Relaxed structures: Pnnm CaBr2(100) on F-43m InP(110)

5 cells of CaBr2(100) on 6 of InP(110), with [01-1] along [1-10]; the film is strained by +2.8% and −4.3% in the plane and +1.1% along its normal. The learned potential PET-MAD placed the film on the substrate, for up to three pairs of terminations. DFT then relaxed up to 6 Å on each side of the interface, with the rest of the substrate held and the rest of the film rigid, and the same atoms of each slab alone.

The interface (60 Br, 30 Ca, 66 In and 66 P atoms), relaxed in r2SCAN+rVV10:
222
Lattice="-8.3241 0 0 -4.162 -17.658 0 0 0 56" pbc="T T F"
P -10.407 -13.423 6.855
P -6.245 -13.423 6.855
P -6.245 -7.537 6.855
P -2.083 -7.537 6.855
P -6.245 -1.651 6.855
P -2.083 -1.651 6.855
In -8.327 -12.19 7.516
In -4.165 -12.19 7.516
In -8.327 -6.304 7.516
In -4.165 -6.304 7.516
In -8.327 -0.418 7.516
In -4.165 -0.418 7.516
In -10.403 -14.728 9.076
In -6.24 -14.728 9.076
In -10.403 -8.842 9.076
In -6.24 -8.842 9.076
In -6.24 -2.956 9.076
In -2.079 -2.956 9.076
P -8.322 -16.192 9.176
P -4.16 -16.192 9.176
P -8.322 -10.306 9.176
P -4.16 -10.306 9.176
P -8.322 -4.42 9.176
P -4.16 -4.42 9.176
P -10.404 -13.275 11.209
P -6.242 -13.275 11.209
P -6.242 -7.389 11.209
P -2.08 -7.389 11.209
P -6.242 -1.503 11.209
P -2.08 -1.503 11.209
In -8.322 -11.793 11.269
In -4.16 -11.793 11.269
In -8.322 -5.907 11.269
In -4.16 -5.907 11.269
In -8.322 -0.021 11.269
In -4.16 -0.021 11.269
P -8.324 -16.186 13.316
P -4.162 -16.186 13.316
In -10.405 -14.715 13.316
In -6.243 -14.715 13.316
P -8.324 -10.3 13.316
P -4.162 -10.3 13.316
In -6.243 -8.829 13.316
In -2.081 -8.829 13.316
P -8.324 -4.415 13.316
P -4.162 -4.415 13.316
In -6.243 -2.943 13.316
In -2.081 -2.943 13.316
P -10.405 -13.243 15.397
P -6.243 -13.243 15.397
In -8.324 -11.772 15.397
In -4.162 -11.772 15.397
P -6.243 -7.357 15.397
P -2.081 -7.357 15.397
In -8.324 -5.886 15.397
In -4.162 -5.886 15.397
P -6.243 -1.472 15.397
P -2.081 -1.472 15.397
In -4.162 0 15.397
In 0 0 15.397
P -8.324 -16.186 17.478
P -4.162 -16.186 17.478
In -10.405 -14.715 17.478
In -6.243 -14.715 17.478
P -8.324 -10.3 17.478
P -4.162 -10.3 17.478
In -6.243 -8.829 17.478
In -2.081 -8.829 17.478
P -8.324 -4.415 17.478
P -4.162 -4.415 17.478
In -6.243 -2.943 17.478
In -2.081 -2.943 17.478
P -10.405 -13.243 19.559
P -6.243 -13.243 19.559
In -8.324 -11.772 19.559
In -4.162 -11.772 19.559
P -6.243 -7.357 19.559
P -2.081 -7.357 19.559
In -8.324 -5.886 19.559
In -4.162 -5.886 19.559
P -6.243 -1.472 19.559
P -2.081 -1.472 19.559
In -4.162 0 19.559
In 0 0 19.559
P -8.324 -16.186 21.64
P -4.162 -16.186 21.64
In -10.405 -14.715 21.64
In -6.243 -14.715 21.64
P -8.324 -10.3 21.64
P -4.162 -10.3 21.64
In -6.243 -8.829 21.64
In -2.081 -8.829 21.64
P -8.324 -4.415 21.64
P -4.162 -4.415 21.64
In -6.243 -2.943 21.64
In -2.081 -2.943 21.64
In -4.164 -11.82 23.649
P -6.243 -13.284 23.749
In -8.323 -11.807 23.691
In -8.324 -5.905 23.686
In -4.17 -5.912 23.702
In -4.154 -0.02 23.679
In -0.009 -0.033 23.675
P -10.408 -13.286 23.756
P -6.256 -7.387 23.765
P -2.074 -7.382 23.762
P -6.24 -1.49 23.762
P -2.086 -1.514 23.767
P -4.161 -10.237 25.631
P -4.189 -16.176 25.74
P -8.317 -16.149 25.702
P -8.305 -10.408 25.801
P -8.319 -4.396 25.755
P -4.19 -4.412 25.791
In -10.414 -14.729 25.908
In -6.248 -14.669 25.935
In -10.34 -8.896 25.867
In -6.286 -8.863 25.897
In -2.102 -2.972 25.904
In -6.253 -2.93 25.901
In -4.177 -12.004 27.367
In -8.382 -0.341 27.428
In -4.154 -6.195 27.575
In -8.279 -6.137 27.567
In -4.212 -0.142 27.574
In -8.291 -12.113 27.723
P -2.038 -7.498 27.991
P -10.484 -13.387 28.059
P -6.134 -13.402 28.134
P -6.234 -7.541 28.086
P -6.282 -1.553 28.122
P -2.153 -1.556 28.063
Br -3.799 -10.292 29.527
Br -8.423 -16.13 29.626
Br -8.484 -10.363 29.7
Br -8.421 -4.54 29.797
Br -4.118 -4.841 29.932
Ca -3.559 -12.922 30.71
Ca -6.161 -9.211 30.687
Ca -2.29 -2.797 30.731
Ca -6.228 -0.127 30.695
Ca -1.846 -6.694 30.78
Br -11.604 -15.49 31.946
Br -5.716 -11.724 32.27
Br -4.439 -1.523 32.312
Br -8.519 -1.294 32.267
Br -3.806 -8.217 32.445
Br -8.191 -8.059 32.419
Br -9.934 -12.033 32.73
Br -7.222 -15.529 32.807
Br -6.371 -4.927 32.807
Br -1.993 -4.695 32.864
Ca -4.999 -16.538 34.141
Ca -7.503 -13.085 34.105
Ca -9.958 -9.539 34.184
Ca -4.186 -5.936 34.222
Ca -6.574 -2.544 34.186
Br -5.258 -14.165 35.679
Br -7.756 -10.634 35.679
Br -1.929 -7.102 35.679
Br -4.426 -3.571 35.679
Br -6.923 -0.039 35.679
Br -9.417 -14.175 35.999
Br -3.59 -10.643 35.999
Br -6.087 -7.111 35.999
Br -8.584 -3.58 35.999
Br -2.757 -0.048 35.999
Ca -9.138 -16.598 37.505
Ca -3.311 -13.066 37.505
Ca -5.808 -9.535 37.505
Ca -8.306 -6.003 37.505
Ca -2.479 -2.471 37.505
Br -11.358 -15.49 39.013
Br -5.531 -11.959 39.013
Br -8.029 -8.427 39.013
Br -2.202 -4.895 39.013
Br -4.699 -1.364 39.013
Br -7.202 -15.485 39.337
Br -9.7 -11.953 39.337
Br -3.873 -8.422 39.337
Br -6.37 -4.89 39.337
Br -0.543 -1.359 39.337
Ca -4.982 -16.59 40.842
Ca -7.479 -13.058 40.842
Ca -9.976 -9.527 40.842
Ca -4.149 -5.995 40.842
Ca -6.646 -2.464 40.842
Br -5.258 -14.165 42.347
Br -7.756 -10.634 42.347
Br -1.929 -7.102 42.347
Br -4.426 -3.571 42.347
Br -6.923 -0.039 42.347
Br -9.417 -14.175 42.667
Br -3.59 -10.643 42.667
Br -6.087 -7.111 42.667
Br -8.584 -3.58 42.667
Br -2.757 -0.048 42.667
Ca -9.115 -16.582 44.184
Ca -3.288 -13.051 44.184
Ca -5.785 -9.519 44.184
Ca -8.282 -5.988 44.184
Ca -2.455 -2.456 44.184
Br -7.052 -15.311 45.73
Br -9.549 -11.779 45.73
Br -3.723 -8.248 45.73
Br -6.22 -4.716 45.73
Br -0.393 -1.185 45.73
Br -11.126 -15.327 45.898
Br -5.299 -11.796 45.898
Br -7.796 -8.264 45.898
Br -1.969 -4.732 45.898
Br -4.466 -1.201 45.898
Ca -4.962 -16.505 47.42
Ca -7.459 -12.973 47.42
Ca -9.957 -9.442 47.42
Ca -4.13 -5.91 47.42
Ca -6.627 -2.378 47.42
Br -5.844 -14.484 49.149
Br -8.341 -10.953 49.149
Br -2.514 -7.421 49.149
Br -5.012 -3.889 49.149
Br -7.509 -0.358 49.149

The strained slab of Pnnm CaBr2(100) alone (60 Br and 30 Ca atoms), relaxed in r2SCAN+rVV10:
90
Lattice="-8.3241 0 0 -4.162 -17.658 0 0 0 33.6" pbc="T T F"
Br -10.049 -14.509 6.821
Br -4.222 -10.978 6.821
Br -6.72 -7.446 6.821
Br -9.217 -3.915 6.821
Br -3.39 -0.383 6.821
Ca -9.141 -16.511 8.559
Ca -3.314 -12.979 8.559
Ca -5.812 -9.448 8.559
Ca -8.309 -5.916 8.559
Ca -2.482 -2.385 8.559
Br -6.965 -15.322 10.063
Br -9.462 -11.791 10.063
Br -3.635 -8.259 10.063
Br -6.132 -4.728 10.063
Br -0.306 -1.196 10.063
Br -11.213 -15.303 10.267
Br -5.387 -11.771 10.267
Br -7.884 -8.239 10.267
Br -2.057 -4.708 10.267
Br -4.554 -1.176 10.267
Ca -4.963 -16.586 11.789
Ca -7.46 -13.054 11.789
Ca -9.958 -9.523 11.789
Ca -4.131 -5.991 11.789
Ca -6.628 -2.459 11.789
Br -5.265 -14.178 13.309
Br -7.762 -10.646 13.309
Br -1.935 -7.115 13.309
Br -4.433 -3.583 13.309
Br -6.93 -0.051 13.309
Br -9.423 -14.187 13.628
Br -3.596 -10.655 13.628
Br -6.093 -7.124 13.628
Br -8.591 -3.592 13.628
Br -2.764 -0.061 13.628
Ca -9.145 -16.61 15.135
Ca -3.318 -13.079 15.135
Ca -5.815 -9.547 15.135
Ca -8.312 -6.015 15.135
Ca -2.485 -2.484 15.135
Br -11.365 -15.503 16.642
Br -5.538 -11.971 16.642
Br -8.035 -8.44 16.642
Br -2.208 -4.908 16.642
Br -4.705 -1.376 16.642
Br -7.209 -15.498 16.966
Br -9.706 -11.966 16.966
Br -3.879 -8.434 16.966
Br -6.377 -4.903 16.966
Br -0.55 -1.371 16.966
Ca -4.988 -16.602 18.471
Ca -7.485 -13.071 18.471
Ca -9.983 -9.539 18.471
Ca -4.156 -6.008 18.471
Ca -6.653 -2.476 18.471
Br -5.265 -14.178 19.977
Br -7.762 -10.646 19.977
Br -1.935 -7.115 19.977
Br -4.433 -3.583 19.977
Br -6.93 -0.051 19.977
Br -9.423 -14.187 20.296
Br -3.596 -10.655 20.296
Br -6.093 -7.124 20.296
Br -8.591 -3.592 20.296
Br -2.764 -0.061 20.296
Ca -9.121 -16.595 21.814
Ca -3.294 -13.063 21.814
Ca -5.792 -9.532 21.814
Ca -8.289 -6 21.814
Ca -2.462 -2.469 21.814
Br -7.059 -15.323 23.36
Br -9.556 -11.792 23.36
Br -3.729 -8.26 23.36
Br -6.226 -4.729 23.36
Br -0.399 -1.197 23.36
Br -11.132 -15.34 23.528
Br -5.305 -11.808 23.528
Br -7.803 -8.276 23.528
Br -1.976 -4.745 23.528
Br -4.473 -1.213 23.528
Ca -4.968 -16.517 25.05
Ca -7.466 -12.986 25.05
Ca -9.963 -9.454 25.05
Ca -4.136 -5.923 25.05
Ca -6.633 -2.391 25.05
Br -5.85 -14.497 26.779
Br -8.348 -10.965 26.779
Br -2.521 -7.434 26.779
Br -5.018 -3.902 26.779
Br -7.515 -0.37 26.779
